Relaxed structures from a DFT study of an adlayer of atomic C on Ru/Si-terminated CsCl-type RuSi(110)

They can include metastable forms and reference structures, such as a clean host or a free molecule. Learned potentials proposed many of the starting structures, and made any amorphous part.

A slab (CRu32Si32), relaxed in rev-vdW-DF2 with the first 32 atoms held:
65
Lattice="10.1525 0 0 -3.3842 9.5719 0 0 0 22.5" pbc="T T F"
Ru 0.846 1.196 6
Si 3.384 1.196 6
Ru 5.922 1.196 6
Si 8.46 1.196 6
Si 0 3.59 6
Ru 2.538 3.59 6
Si 5.076 3.59 6
Ru 7.614 3.59 6
Ru -0.846 5.982 6
Si 1.692 5.982 6
Ru 4.23 5.982 6
Si 6.768 5.982 6
Si -1.692 8.375 6
Ru 0.846 8.375 6
Si 3.384 8.375 6
Ru 5.922 8.375 6
Si 0 0 8.072
Ru 2.538 0 8.072
Si 5.076 0 8.072
Ru 7.614 0 8.072
Ru -0.846 2.393 8.072
Si 1.692 2.393 8.072
Ru 4.23 2.393 8.072
Si 6.768 2.393 8.072
Si -1.692 4.786 8.072
Ru 0.846 4.786 8.072
Si 3.384 4.786 8.072
Ru 5.922 4.786 8.072
Ru -2.538 7.179 8.072
Si 0 7.179 8.072
Ru 2.538 7.179 8.072
Si 5.076 7.179 8.072
Ru 0.846 1.197 10.092
Ru 5.923 1.197 10.089
Ru 2.54 3.592 10.107
Ru 7.603 3.598 10.069
Ru -0.846 5.983 10.089
Ru 4.23 5.983 10.079
Ru 0.858 8.367 10.069
Ru 5.921 8.373 10.107
Si 3.408 1.214 10.182
Si 8.437 1.179 10.181
Si 0.009 3.618 10.182
Si 5.084 3.596 10.171
Si 1.695 5.992 10.171
Si 6.765 5.973 10.17
Si -1.701 8.347 10.181
Si 3.376 8.369 10.17
Ru 4.266 2.413 12.129
Ru 9.233 2.445 12.088
Ru 0.853 4.826 12.129
Ru 5.916 4.79 12.121
Ru 7.606 7.139 12.129
Ru 2.545 7.174 12.121
Ru -0.773 9.52 12.088
Ru 4.195 9.551 12.129
C 0.847 1.196 12.28
Si 6.791 2.395 12.273
Si 3.42 4.837 12.291
Si 8.466 4.764 12.273
Si 5.04 7.127 12.291
Si -0.006 7.201 12.273
Si 1.669 9.569 12.273
Si 1.894 2.679 12.425
Si 6.566 9.287 12.425

A slab (CRu32Si32), relaxed in rev-vdW-DF2 with the first 32 atoms held:
65
Lattice="10.1525 0 0 -3.3842 9.5719 0 0 0 22.5" pbc="T T F"
Ru 0.846 1.196 6
Si 3.384 1.196 6
Ru 5.922 1.196 6
Si 8.46 1.196 6
Si 0 3.59 6
Ru 2.538 3.59 6
Si 5.076 3.59 6
Ru 7.614 3.59 6
Ru -0.846 5.982 6
Si 1.692 5.982 6
Ru 4.23 5.982 6
Si 6.768 5.982 6
Si -1.692 8.375 6
Ru 0.846 8.375 6
Si 3.384 8.375 6
Ru 5.922 8.375 6
Si 0 0 8.072
Ru 2.538 0 8.072
Si 5.076 0 8.072
Ru 7.614 0 8.072
Ru -0.846 2.393 8.072
Si 1.692 2.393 8.072
Ru 4.23 2.393 8.072
Si 6.768 2.393 8.072
Si -1.692 4.786 8.072
Ru 0.846 4.786 8.072
Si 3.384 4.786 8.072
Ru 5.922 4.786 8.072
Ru -2.538 7.179 8.072
Si 0 7.179 8.072
Ru 2.538 7.179 8.072
Si 5.076 7.179 8.072
Ru 0.83 1.205 10.071
Ru 5.927 1.186 10.086
Si -0.014 3.567 10.141
Ru 2.543 3.596 10.099
Ru 7.625 3.588 10.086
Ru 4.225 5.975 10.099
Si 3.4 8.396 10.141
Ru 5.909 8.387 10.071
Si 3.382 1.208 10.162
Si 8.461 1.196 10.19
Si 5.098 3.574 10.179
Ru -0.832 5.986 10.15
Si 1.689 5.985 10.151
Si 6.757 5.981 10.162
Si -1.713 8.39 10.172
Ru 0.847 8.361 10.15
Ru 2.484 0.092 12.112
Ru -0.821 2.422 12.12
Ru 4.261 2.356 12.122
Ru 5.968 4.77 12.122
Ru 7.51 7.2 12.112
Ru 4.212 9.539 12.12
Si 10.121 0.023 12.22
Ru 0.945 4.748 12.172
Si 3.502 4.703 12.186
Si -1.669 4.823 12.247
Ru 2.607 7.098 12.172
Si 1.665 9.538 12.247
Si 6.792 2.377 12.252
Si 1.737 2.428 12.374
Si 5.059 7.125 12.373
Si -0.317 7.404 12.42
C 1.061 6.429 13.139

A slab (C4Ru32Si32), relaxed in rev-vdW-DF2 with the first 32 atoms held:
68
Lattice="10.1525 0 0 -3.3842 9.5719 0 0 0 22.5" pbc="T T F"
Ru 0.846 1.196 6
Si 3.384 1.196 6
Ru 5.922 1.196 6
Si 8.46 1.196 6
Si 0 3.59 6
Ru 2.538 3.59 6
Si 5.076 3.59 6
Ru 7.614 3.59 6
Ru -0.846 5.982 6
Si 1.692 5.982 6
Ru 4.23 5.982 6
Si 6.768 5.982 6
Si -1.692 8.375 6
Ru 0.846 8.375 6
Si 3.384 8.375 6
Ru 5.922 8.375 6
Si 0 0 8.072
Ru 2.538 0 8.072
Si 5.076 0 8.072
Ru 7.614 0 8.072
Ru -0.846 2.393 8.072
Si 1.692 2.393 8.072
Ru 4.23 2.393 8.072
Si 6.768 2.393 8.072
Si -1.692 4.786 8.072
Ru 0.846 4.786 8.072
Si 3.384 4.786 8.072
Ru 5.922 4.786 8.072
Ru -2.538 7.179 8.072
Si 0 7.179 8.072
Ru 2.538 7.179 8.072
Si 5.076 7.179 8.072
Ru 0.846 1.196 10.088
Ru 5.922 1.196 10.088
Ru 2.538 3.589 10.084
Ru 7.614 3.589 10.084
Ru -0.846 5.982 10.088
Ru 4.23 5.982 10.088
Ru 0.846 8.375 10.084
Ru 5.922 8.375 10.084
Si 3.384 1.196 10.154
Si 8.46 1.196 10.154
Si -0.001 3.589 10.154
Si 5.076 3.589 10.154
Si 1.692 5.982 10.153
Si 6.768 5.982 10.153
Si -1.693 8.375 10.154
Si 3.384 8.375 10.153
Ru 4.197 2.416 12.085
Ru 9.273 2.416 12.084
Ru 0.879 4.762 12.085
Ru 5.955 4.762 12.084
Ru 2.505 7.202 12.084
Ru 7.581 7.202 12.085
Ru -0.814 9.548 12.084
Ru 4.263 9.548 12.085
C 0.845 1.196 12.367
C 5.922 1.196 12.368
Si 1.867 2.641 12.423
Si 6.943 2.64 12.421
Si 3.209 4.537 12.424
Si 8.285 4.537 12.424
C -0.847 5.982 12.368
C 4.229 5.982 12.368
Si 0.174 7.426 12.421
Si 5.251 7.426 12.422
Si 1.516 9.324 12.424
Si 6.592 9.323 12.424

A slab (C4Ru32Si32), relaxed in rev-vdW-DF2 with the first 32 atoms held:
68
Lattice="10.1525 0 0 -3.3842 9.5719 0 0 0 22.5" pbc="T T F"
Ru 0.846 1.196 6
Si 3.384 1.196 6
Ru 5.922 1.196 6
Si 8.46 1.196 6
Si 0 3.59 6
Ru 2.538 3.59 6
Si 5.076 3.59 6
Ru 7.614 3.59 6
Ru -0.846 5.982 6
Si 1.692 5.982 6
Ru 4.23 5.982 6
Si 6.768 5.982 6
Si -1.692 8.375 6
Ru 0.846 8.375 6
Si 3.384 8.375 6
Ru 5.922 8.375 6
Si 0 0 8.072
Ru 2.538 0 8.072
Si 5.076 0 8.072
Ru 7.614 0 8.072
Ru -0.846 2.393 8.072
Si 1.692 2.393 8.072
Ru 4.23 2.393 8.072
Si 6.768 2.393 8.072
Si -1.692 4.786 8.072
Ru 0.846 4.786 8.072
Si 3.384 4.786 8.072
Ru 5.922 4.786 8.072
Ru -2.538 7.179 8.072
Si 0 7.179 8.072
Ru 2.538 7.179 8.072
Si 5.076 7.179 8.072
Ru 0.818 1.157 10.066
Ru 5.891 1.152 10.096
Ru 2.506 3.544 10.096
Ru 7.587 3.55 10.066
Ru -0.877 5.938 10.096
Ru 4.202 5.943 10.066
Ru 0.819 8.337 10.066
Ru 5.89 8.33 10.096
Si 3.404 1.224 10.152
Si 8.446 1.175 10.166
Si 0.019 3.617 10.152
Si 5.061 3.568 10.166
Si 1.677 5.96 10.166
Si 6.788 6.01 10.153
Si -1.708 8.354 10.166
Si 3.404 8.403 10.153
Ru 2.567 0.044 12.034
Ru -0.814 2.435 12.035
Ru 5.952 4.828 12.034
Ru 2.568 7.22 12.034
Ru 7.658 0.061 12.148
Ru 4.273 2.454 12.147
Ru 0.889 4.847 12.147
Ru -2.495 7.24 12.147
Si 5.225 0.209 12.265
C 0.793 1.123 12.3
Si 1.839 2.6 12.264
C 7.565 3.518 12.295
Si -1.545 4.996 12.265
C 4.179 5.91 12.298
Si 5.224 7.388 12.264
C 0.796 8.306 12.295
Si 6.566 2.108 12.857
Si 3.181 4.499 12.86
Si -0.201 6.893 12.854
Si 6.565 9.283 12.867

A slab (C5Ru32Si32), relaxed in rev-vdW-DF2 with the first 32 atoms held:
69
Lattice="10.1525 0 0 -3.3842 9.5719 0 0 0 22.5" pbc="T T F"
Ru 0.846 1.196 6
Si 3.384 1.196 6
Ru 5.922 1.196 6
Si 8.46 1.196 6
Si 0 3.59 6
Ru 2.538 3.59 6
Si 5.076 3.59 6
Ru 7.614 3.59 6
Ru -0.846 5.982 6
Si 1.692 5.982 6
Ru 4.23 5.982 6
Si 6.768 5.982 6
Si -1.692 8.375 6
Ru 0.846 8.375 6
Si 3.384 8.375 6
Ru 5.922 8.375 6
Si 0 0 8.072
Ru 2.538 0 8.072
Si 5.076 0 8.072
Ru 7.614 0 8.072
Ru -0.846 2.393 8.072
Si 1.692 2.393 8.072
Ru 4.23 2.393 8.072
Si 6.768 2.393 8.072
Si -1.692 4.786 8.072
Ru 0.846 4.786 8.072
Si 3.384 4.786 8.072
Ru 5.922 4.786 8.072
Ru -2.538 7.179 8.072
Si 0 7.179 8.072
Ru 2.538 7.179 8.072
Si 5.076 7.179 8.072
Ru 0.846 1.194 10.091
Si 3.374 1.19 10.141
Ru 5.942 1.183 10.054
Si -0.003 3.581 10.143
Ru 2.549 3.583 10.086
Si 5.079 3.6 10.141
Ru 7.604 3.595 10.09
Ru -0.832 5.972 10.065
Si 1.698 5.988 10.143
Ru 4.234 5.985 10.092
Ru 0.837 8.383 10.09
Ru 5.886 8.403 10.072
Si 8.467 1.206 10.165
Si 6.74 6.013 10.153
Si -1.729 8.391 10.152
Si 3.378 8.364 10.165
Ru 4.218 2.401 12.066
Ru 9.282 2.429 12.082
Ru 0.907 4.742 12.077
Ru 5.953 4.768 12.106
Ru -2.51 7.157 12.072
Ru 2.494 7.189 12.083
Ru -0.82 9.548 12.104
C 6 1.142 12.2
Ru 4.311 9.512 12.164
C -0.804 5.953 12.284
C 0.781 1.192 12.373
Si 1.881 2.604 12.387
Si 6.944 2.638 12.426
Si 3.247 4.538 12.382
Si 8.29 4.536 12.399
C 4.212 6.047 12.374
Si 0.177 7.425 12.407
Si 1.519 9.325 12.419
Si 5.482 7.159 12.987
Si 6.897 9.196 12.953
C 5.242 8.848 13.707

A slab (C5Ru32Si32), relaxed in rev-vdW-DF2 with the first 32 atoms held:
69
Lattice="10.1525 0 0 -3.3842 9.5719 0 0 0 22.5" pbc="T T F"
Ru 0.846 1.196 6
Si 3.384 1.196 6
Ru 5.922 1.196 6
Si 8.46 1.196 6
Si 0 3.59 6
Ru 2.538 3.59 6
Si 5.076 3.59 6
Ru 7.614 3.59 6
Ru -0.846 5.982 6
Si 1.692 5.982 6
Ru 4.23 5.982 6
Si 6.768 5.982 6
Si -1.692 8.375 6
Ru 0.846 8.375 6
Si 3.384 8.375 6
Ru 5.922 8.375 6
Si 0 0 8.072
Ru 2.538 0 8.072
Si 5.076 0 8.072
Ru 7.614 0 8.072
Ru -0.846 2.393 8.072
Si 1.692 2.393 8.072
Ru 4.23 2.393 8.072
Si 6.768 2.393 8.072
Si -1.692 4.786 8.072
Ru 0.846 4.786 8.072
Si 3.384 4.786 8.072
Ru 5.922 4.786 8.072
Ru -2.538 7.179 8.072
Si 0 7.179 8.072
Ru 2.538 7.179 8.072
Si 5.076 7.179 8.072
Ru 2.505 3.546 10.036
Ru 0.83 1.171 10.107
Ru 5.906 1.234 10.082
Si 8.458 1.209 10.135
Si 5.086 3.631 10.145
Ru 7.619 3.614 10.096
Ru 4.201 5.94 10.08
Ru -0.819 5.992 10.081
Si 1.722 6.004 10.146
Si 6.738 5.999 10.135
Ru 0.873 8.401 10.081
Ru 5.933 8.376 10.078
Si 3.372 1.196 10.163
Si 0.007 3.576 10.154
Si 3.416 8.336 10.197
Si -1.666 8.38 10.151
Ru 7.575 0.048 12.105
Ru 9.281 2.36 12.095
Ru 4.18 2.555 12.074
Ru 0.984 4.78 12.069
Ru 7.61 7.1 12.14
Ru -0.866 9.532 12.107
Si 8.447 4.519 12.221
Ru 6.017 4.837 12.162
Ru 2.477 7.218 12.158
Si 1.476 9.408 12.225
C 5.858 1.32 12.265
Si 1.772 2.499 12.251
C -0.718 6.014 12.252
Si 6.497 9.179 12.365
C 0.758 1.072 12.582
Si 6.984 2.678 12.641
Si 3.686 5.184 12.58
Si 0.171 7.494 12.795
C 2.67 3.805 13.106
C 5.97 6.604 13.07
Si 4.459 7.657 13.295

A slab (C5Ru32Si32), relaxed in rev-vdW-DF2 with the first 32 atoms held:
69
Lattice="10.1525 0 0 -3.3842 9.5719 0 0 0 22.5" pbc="T T F"
Ru 0.846 1.196 6
Si 3.384 1.196 6
Ru 5.922 1.196 6
Si 8.46 1.196 6
Si 0 3.59 6
Ru 2.538 3.59 6
Si 5.076 3.59 6
Ru 7.614 3.59 6
Ru -0.846 5.982 6
Si 1.692 5.982 6
Ru 4.23 5.982 6
Si 6.768 5.982 6
Si -1.692 8.375 6
Ru 0.846 8.375 6
Si 3.384 8.375 6
Ru 5.922 8.375 6
Si 0 0 8.072
Ru 2.538 0 8.072
Si 5.076 0 8.072
Ru 7.614 0 8.072
Ru -0.846 2.393 8.072
Si 1.692 2.393 8.072
Ru 4.23 2.393 8.072
Si 6.768 2.393 8.072
Si -1.692 4.786 8.072
Ru 0.846 4.786 8.072
Si 3.384 4.786 8.072
Ru 5.922 4.786 8.072
Ru -2.538 7.179 8.072
Si 0 7.179 8.072
Ru 2.538 7.179 8.072
Si 5.076 7.179 8.072
Ru 0.841 1.228 10.085
Si 3.396 1.218 10.143
Ru 5.885 1.15 10.059
Ru 7.565 3.548 10.087
Si -0.017 3.606 10.13
Ru 2.555 3.61 10.089
Ru -0.835 5.978 10.077
Ru 4.27 6.032 10.061
Ru 0.853 8.314 10.109
Si -1.687 8.386 10.128
Ru 5.919 8.425 10.096
Si 8.472 1.228 10.15
Si 5.068 3.599 10.169
Si 1.697 5.94 10.166
Si 6.803 5.93 10.225
Si 3.375 8.374 10.185
Ru 2.533 0.003 12.06
Ru 7.586 0.149 12.096
Si 1.852 2.328 12.139
Ru 4.29 2.402 12.114
Ru -0.763 2.474 12.145
Ru 2.537 7.033 12.121
Ru 7.59 7.243 12.1
Si 5.192 0.061 12.197
Ru 0.842 4.664 12.176
Ru 5.803 4.827 12.167
Si 4.915 7.108 12.212
Si -0.278 6.752 12.398
C 0.784 8.208 12.428
C 5.925 8.555 12.369
Si 0.278 0.385 12.515
Si 7.069 2.814 12.505
Si 3.152 4.41 12.696
C 6.055 1.413 13.017
C -0.831 4.183 13.123
C 4.029 5.89 13.207
Si 7.826 5.257 13.262

A slab (C6Ru32Si32), relaxed in rev-vdW-DF2 with the first 32 atoms held:
70
Lattice="10.1525 0 0 -3.3842 9.5719 0 0 0 22.5" pbc="T T F"
Ru 0.846 1.196 6
Si 3.384 1.196 6
Ru 5.922 1.196 6
Si 8.46 1.196 6
Si 0 3.59 6
Ru 2.538 3.59 6
Si 5.076 3.59 6
Ru 7.614 3.59 6
Ru -0.846 5.982 6
Si 1.692 5.982 6
Ru 4.23 5.982 6
Si 6.768 5.982 6
Si -1.692 8.375 6
Ru 0.846 8.375 6
Si 3.384 8.375 6
Ru 5.922 8.375 6
Si 0 0 8.072
Ru 2.538 0 8.072
Si 5.076 0 8.072
Ru 7.614 0 8.072
Ru -0.846 2.393 8.072
Si 1.692 2.393 8.072
Ru 4.23 2.393 8.072
Si 6.768 2.393 8.072
Si -1.692 4.786 8.072
Ru 0.846 4.786 8.072
Si 3.384 4.786 8.072
Ru 5.922 4.786 8.072
Ru -2.538 7.179 8.072
Si 0 7.179 8.072
Ru 2.538 7.179 8.072
Si 5.076 7.179 8.072
Ru 5.94 1.178 10.043
Ru 0.832 8.349 10.029
Ru 0.862 1.211 10.096
Si 5.102 3.529 10.132
Si 0.011 3.589 10.13
Ru 2.572 3.579 10.112
Ru 7.628 3.607 10.067
Ru -0.852 5.968 10.108
Si 1.68 5.971 10.147
Ru 4.218 6.006 10.085
Si 6.774 5.999 10.126
Ru 5.907 8.401 10.103
Si 3.463 1.21 10.194
Si 8.424 1.223 10.209
Si -1.699 8.375 10.151
Si 3.368 8.412 10.181
Ru -0.816 2.361 12.13
Ru 0.813 4.726 12.089
Ru 5.847 4.733 12.086
Ru 2.427 7.243 12.074
Ru 7.573 7.169 12.089
Ru -0.729 9.536 12.071
Ru 4.258 2.485 12.225
Si 3.12 4.636 12.246
Si 0.051 7.289 12.172
Ru 4.236 9.55 12.211
C 0.957 1.176 12.296
Si 8.177 4.421 12.323
C 4.184 6.046 12.3
Si 6.635 9.34 12.311
Si 5.264 7.437 12.387
Si 1.888 2.67 12.632
C -0.944 5.87 12.584
C 1.063 8.632 12.853
C 6.005 3.096 13.069
Si 5.22 0.605 13.322
Si 7.55 2.172 13.616
C 6.908 0.517 14.001

A slab (C6Ru32Si32), relaxed in rev-vdW-DF2 with the first 32 atoms held:
70
Lattice="10.1525 0 0 -3.3842 9.5719 0 0 0 22.5" pbc="T T F"
Ru 0.846 1.196 6
Si 3.384 1.196 6
Ru 5.922 1.196 6
Si 8.46 1.196 6
Si 0 3.59 6
Ru 2.538 3.59 6
Si 5.076 3.59 6
Ru 7.614 3.59 6
Ru -0.846 5.982 6
Si 1.692 5.982 6
Ru 4.23 5.982 6
Si 6.768 5.982 6
Si -1.692 8.375 6
Ru 0.846 8.375 6
Si 3.384 8.375 6
Ru 5.922 8.375 6
Si 0 0 8.072
Ru 2.538 0 8.072
Si 5.076 0 8.072
Ru 7.614 0 8.072
Ru -0.846 2.393 8.072
Si 1.692 2.393 8.072
Ru 4.23 2.393 8.072
Si 6.768 2.393 8.072
Si -1.692 4.786 8.072
Ru 0.846 4.786 8.072
Si 3.384 4.786 8.072
Ru 5.922 4.786 8.072
Ru -2.538 7.179 8.072
Si 0 7.179 8.072
Ru 2.538 7.179 8.072
Si 5.076 7.179 8.072
Ru 5.951 1.202 10.072
Ru 0.862 1.256 10.069
Ru 2.553 3.623 10.093
Si 5.11 3.563 10.124
Ru 7.664 3.622 10.084
Ru -0.804 6.049 10.057
Ru 4.25 6.012 10.09
Si 6.782 5.96 10.124
Ru 0.841 8.434 10.09
Si 3.383 8.389 10.125
Ru 5.964 8.389 10.08
Si 3.421 1.194 10.174
Si 8.451 1.195 10.202
Si -0.039 3.58 10.155
Si 1.701 5.982 10.164
Si -1.73 8.365 10.166
Ru 2.436 0.002 12.096
Ru 4.249 2.502 12.146
Ru 5.85 4.736 12.112
Ru 0.709 4.767 12.075
Ru 7.596 7.034 12.098
Ru 2.526 7.193 12.06
Ru 9.3 2.238 12.171
Si -0.087 7.043 12.227
Si 5.079 7.135 12.19
Ru 4.243 9.436 12.16
Si 1.501 2.212 12.298
C 0.888 8.544 12.344
C 2.505 3.675 12.355
Si 3.51 5.164 12.43
Si 8.198 4.304 12.48
Si 6.582 9.127 12.496
Si 5.129 0.477 12.874
C 5.922 2.959 13.01
C -1.02 5.735 13.052
C 0.827 0.83 13.259
Si 7.426 1.991 13.614
C 6.685 0.322 13.827

A slab (C6Ru32Si32), relaxed in rev-vdW-DF2 with the first 32 atoms held:
70
Lattice="10.1525 0 0 -3.3842 9.5719 0 0 0 22.5" pbc="T T F"
Ru 0.846 1.196 6
Si 3.384 1.196 6
Ru 5.922 1.196 6
Si 8.46 1.196 6
Si 0 3.59 6
Ru 2.538 3.59 6
Si 5.076 3.59 6
Ru 7.614 3.59 6
Ru -0.846 5.982 6
Si 1.692 5.982 6
Ru 4.23 5.982 6
Si 6.768 5.982 6
Si -1.692 8.375 6
Ru 0.846 8.375 6
Si 3.384 8.375 6
Ru 5.922 8.375 6
Si 0 0 8.072
Ru 2.538 0 8.072
Si 5.076 0 8.072
Ru 7.614 0 8.072
Ru -0.846 2.393 8.072
Si 1.692 2.393 8.072
Ru 4.23 2.393 8.072
Si 6.768 2.393 8.072
Si -1.692 4.786 8.072
Ru 0.846 4.786 8.072
Si 3.384 4.786 8.072
Ru 5.922 4.786 8.072
Ru -2.538 7.179 8.072
Si 0 7.179 8.072
Ru 2.538 7.179 8.072
Si 5.076 7.179 8.072
Ru 0.877 8.416 10.037
Ru 0.865 1.176 10.081
Ru 5.966 1.194 10.075
Si 8.465 1.186 10.116
Ru 2.491 3.572 10.098
Si 5.039 3.592 10.137
Ru 7.589 3.597 10.077
Ru -0.811 6.024 10.067
Ru 4.212 5.956 10.11
Si 6.791 5.978 10.118
Si -1.693 8.357 10.135
Ru 5.918 8.356 10.096
Si 3.38 1.221 10.16
Si -0.023 3.65 10.214
Si 1.665 5.965 10.167
Si 3.391 8.389 10.153
Ru 7.675 0.043 12.101
Ru -0.812 2.351 12.071
Ru 4.375 2.378 12.07
Ru 7.519 7.143 12.131
Ru 2.443 7.221 12.069
Ru -0.795 9.431 12.076
Ru 5.952 4.871 12.188
Si 5.078 7.438 12.231
Si 1.633 9.512 12.202
C 0.952 1.191 12.28
Ru 0.92 4.784 12.258
C 4.061 5.929 12.304
Si 7.051 2.771 12.354
Si -0.317 6.797 12.469
Si 6.614 9.335 12.503
Si 2.117 2.532 12.584
C 6.084 1.287 12.708
C 0.739 8.155 12.985
C 7.593 5.417 13.101
Si 3.782 4.376 13.239
Si -1.131 4.273 13.265
C 2.009 4.045 13.674

A slab (C6Ru32Si32), relaxed in rev-vdW-DF2 with the first 32 atoms held:
70
Lattice="10.1525 0 0 -3.3842 9.5719 0 0 0 22.5" pbc="T T F"
Ru 0.846 1.196 6
Si 3.384 1.196 6
Ru 5.922 1.196 6
Si 8.46 1.196 6
Si 0 3.59 6
Ru 2.538 3.59 6
Si 5.076 3.59 6
Ru 7.614 3.59 6
Ru -0.846 5.982 6
Si 1.692 5.982 6
Ru 4.23 5.982 6
Si 6.768 5.982 6
Si -1.692 8.375 6
Ru 0.846 8.375 6
Si 3.384 8.375 6
Ru 5.922 8.375 6
Si 0 0 8.072
Ru 2.538 0 8.072
Si 5.076 0 8.072
Ru 7.614 0 8.072
Ru -0.846 2.393 8.072
Si 1.692 2.393 8.072
Ru 4.23 2.393 8.072
Si 6.768 2.393 8.072
Si -1.692 4.786 8.072
Ru 0.846 4.786 8.072
Si 3.384 4.786 8.072
Ru 5.922 4.786 8.072
Ru -2.538 7.179 8.072
Si 0 7.179 8.072
Ru 2.538 7.179 8.072
Si 5.076 7.179 8.072
Ru 0.873 1.179 10.045
Ru 4.258 5.965 10.045
Ru 5.941 1.211 10.093
Si 8.421 1.222 10.146
Si -0.022 3.601 10.135
Ru 2.531 3.604 10.076
Ru 7.603 3.648 10.095
Ru -0.827 5.997 10.093
Si 1.653 6.008 10.146
Ru 0.835 8.434 10.095
Si 3.362 8.387 10.135
Ru 5.916 8.39 10.076
Si 3.375 1.217 10.151
Si 5.072 3.562 10.153
Si 6.759 6.003 10.152
Si -1.696 8.349 10.153
Ru -0.82 2.342 12.045
Ru 2.565 7.128 12.045
Ru 4.18 2.382 12.079
Ru 0.876 4.739 12.114
Ru 5.969 4.683 12.147
Ru 7.564 7.169 12.079
Ru -0.8 9.469 12.146
Ru 4.26 9.524 12.114
C 0.942 1.156 12.202
C 4.327 5.941 12.202
Si 3.232 4.531 12.273
Si 6.615 9.317 12.273
C 5.866 1.21 12.356
C -0.902 5.996 12.356
Si 1.876 2.637 12.573
Si 8.401 4.418 12.622
Si 5.261 7.423 12.573
Si 1.631 9.203 12.619
Si 7.192 2.231 13.08
Si 0.425 7.016 13.08
C 6.913 3.956 13.663
C 0.144 8.741 13.662

A slab (C8Ru32Si32), relaxed in rev-vdW-DF2 with the first 32 atoms held:
72
Lattice="10.1525 0 0 -3.3842 9.5719 0 0 0 22.5" pbc="T T F"
Ru 0.846 1.196 6
Si 3.384 1.196 6
Ru 5.922 1.196 6
Si 8.46 1.196 6
Si 0 3.59 6
Ru 2.538 3.59 6
Si 5.076 3.59 6
Ru 7.614 3.59 6
Ru -0.846 5.982 6
Si 1.692 5.982 6
Ru 4.23 5.982 6
Si 6.768 5.982 6
Si -1.692 8.375 6
Ru 0.846 8.375 6
Si 3.384 8.375 6
Ru 5.922 8.375 6
Si 0 0 8.072
Ru 2.538 0 8.072
Si 5.076 0 8.072
Ru 7.614 0 8.072
Ru -0.846 2.393 8.072
Si 1.692 2.393 8.072
Ru 4.23 2.393 8.072
Si 6.768 2.393 8.072
Si -1.692 4.786 8.072
Ru 0.846 4.786 8.072
Si 3.384 4.786 8.072
Ru 5.922 4.786 8.072
Ru -2.538 7.179 8.072
Si 0 7.179 8.072
Ru 2.538 7.179 8.072
Si 5.076 7.179 8.072
Ru 0.831 8.349 10.047
Ru 5.9 1.15 10.076
Ru 0.799 1.182 10.092
Si 3.385 1.223 10.136
Ru 2.497 3.548 10.092
Si 0.037 3.64 10.093
Ru 7.602 3.56 10.094
Ru -0.858 5.97 10.083
Ru 4.219 5.95 10.074
Si 6.776 6.001 10.118
Ru 5.894 8.32 10.105
Si 3.399 8.402 10.093
Si 8.461 1.203 10.166
Si 5.064 3.595 10.173
Si 1.714 5.985 10.169
Si -1.719 8.392 10.153
Ru 2.63 7.331 12.026
Ru -0.797 9.569 12.011
Ru 4.345 2.384 12.13
Ru -0.841 2.452 12.09
Ru 5.952 4.82 12.063
Ru -2.502 7.172 12.128
Ru 7.755 0.17 12.178
Ru 0.865 4.856 12.155
Si -1.524 4.997 12.265
C 4.216 6.033 12.305
C 0.91 1.214 12.366
Si -0.157 6.996 12.355
C 0.891 8.438 12.37
Si 5.447 0.223 12.493
Si 2.048 2.644 12.472
C 7.518 3.564 12.47
Si 5.194 7.578 12.476
Si 3.804 4.49 13.217
Si 10.013 0.243 13.522
C 5.385 1.652 13.647
C 2.014 4.19 13.561
C 6.651 8.007 13.573
Si 7.086 2.241 13.658
C 8.602 1.304 13.772

A slab (C8Ru32Si32), relaxed in rev-vdW-DF2 with the first 32 atoms held:
72
Lattice="10.1525 0 0 -3.3842 9.5719 0 0 0 22.5" pbc="T T F"
Ru 0.846 1.196 6
Si 3.384 1.196 6
Ru 5.922 1.196 6
Si 8.46 1.196 6
Si 0 3.59 6
Ru 2.538 3.59 6
Si 5.076 3.59 6
Ru 7.614 3.59 6
Ru -0.846 5.982 6
Si 1.692 5.982 6
Ru 4.23 5.982 6
Si 6.768 5.982 6
Si -1.692 8.375 6
Ru 0.846 8.375 6
Si 3.384 8.375 6
Ru 5.922 8.375 6
Si 0 0 8.072
Ru 2.538 0 8.072
Si 5.076 0 8.072
Ru 7.614 0 8.072
Ru -0.846 2.393 8.072
Si 1.692 2.393 8.072
Ru 4.23 2.393 8.072
Si 6.768 2.393 8.072
Si -1.692 4.786 8.072
Ru 0.846 4.786 8.072
Si 3.384 4.786 8.072
Ru 5.922 4.786 8.072
Ru -2.538 7.179 8.072
Si 0 7.179 8.072
Ru 2.538 7.179 8.072
Si 5.076 7.179 8.072
Ru 0.846 1.164 10.062
Ru 5.907 1.154 10.126
Si 8.498 1.243 10.076
Si 0.052 3.571 10.106
Ru 2.567 3.565 10.092
Si 5.059 3.584 10.147
Ru 7.565 3.576 10.11
Ru -0.844 5.936 10.079
Si 1.695 5.934 10.116
Ru 4.217 5.969 10.08
Si 6.735 5.988 10.134
Ru 0.795 8.337 10.098
Si -1.677 8.418 10.137
Si 3.357 8.389 10.129
Ru 5.901 8.382 10.057
Si 3.35 1.163 10.204
Ru -2.532 7.212 11.997
Ru -0.85 2.481 12.086
Ru 0.765 4.717 12.131
Ru 5.945 4.798 12.116
Ru 2.638 7.26 12.087
Ru 4.287 9.557 12.07
Ru 2.589 0.03 12.226
Ru 4.273 2.413 12.155
Si 0.261 0.37 12.342
Si 6.92 2.61 12.343
Si 8.232 4.668 12.303
C 4.182 5.883 12.252
C -0.808 6.07 12.328
C 6 8.414 12.255
C 5.867 1.118 12.392
Si 0.34 7.437 12.446
Si 3.011 4.557 12.721
C 0.809 3.019 13.046
Si 5.048 7.196 13.268
Si 2.098 9.269 13.519
Si 2.234 1.937 13.551
C 3.607 8.283 13.685
C 0.36 8.807 13.662
C 3.565 3.177 13.802
